Trigonal NbGaCl6 from first principles

This crystal was modelled from NbGaF6 (R-3; itself a constructed crystal) by replacing F by Cl.

How was it computed?
We optimised the atoms and lattice with plane-wave r2SCAN, keeping the symmetry. We then ran the hybrid HSE06 on the result. For comparison we relaxed it with PBEsol.

Computing times, on virtual CPUs of a shared AMD EPYC server
Method | k-points | One run
r2SCAN | 4×4×4 | 25 s on 1 CPU
PBEsol | 4×4×4 | 16 s on 1 CPU
r2SCAN (second run) | 4×4×4 | 14 s on 1 CPU
HSE06 | 3×3×3 | 36 s on 1 CPU
DD-RSH-CAM | 3×3×3 | 54 s on 1 CPU
One run is the wall time to compute the 8-atom cell from scratch, at fixed geometry with those k-points, plus any analysis of its bands, orbitals and charges, which differs between methods. One run of DD-RSH-CAM leaves out the run for its permittivity.

An atom moved by 0.9 Å as the cell relaxed, so its bonds may not be those that it was built with.

Where are the atoms?
The crystal is trigonal (R-3). Its primitive cell in extended XYZ format, in Å:
8
Lattice="3.2494 1.8761 6.0243 -3.2494 1.8761 6.0243 0 -3.7521 6.0243" pbc="T T T"
Cl 1.93 -0.191 7.675
Cl -1.93 0.191 10.398
Cl -1.131 -1.576 7.675
Cl 1.131 1.576 10.398
Cl -0.8 1.767 7.675
Cl 0.8 -1.767 10.398
Ga 0 0 0
Nb 0 0 9.036

What is known of its stability?
At 0 K, r2SCAN finds a vibration that is very soft or unstable, though PBEsol finds no imaginary vibration at the zone centre.

What does the calculation predict?
Property | r2SCAN | HSE06 | PBEsol
Band gap (eV) | 1.38 | 1.93 | 0.87
Formation energy (eV/atom) | −1.318 | n/a | −1.171
Volume per atom (Å³) | 27.54 | n/a | 26.16
Bulk modulus (GPa) | n/a | n/a | 10
Harmonic-mean electron mass (m_e) | 0.796 | n/a | 0.577
Mean electronic permittivity | 5.11 | n/a | n/a

In r2SCAN the gap is indirect; the valence edge is mainly Cl p and Ga s; the conduction edge is mainly Nb d. The hybrid DD-RSH-CAM in a DFT program disagrees on the band gap, giving 2.46 eV.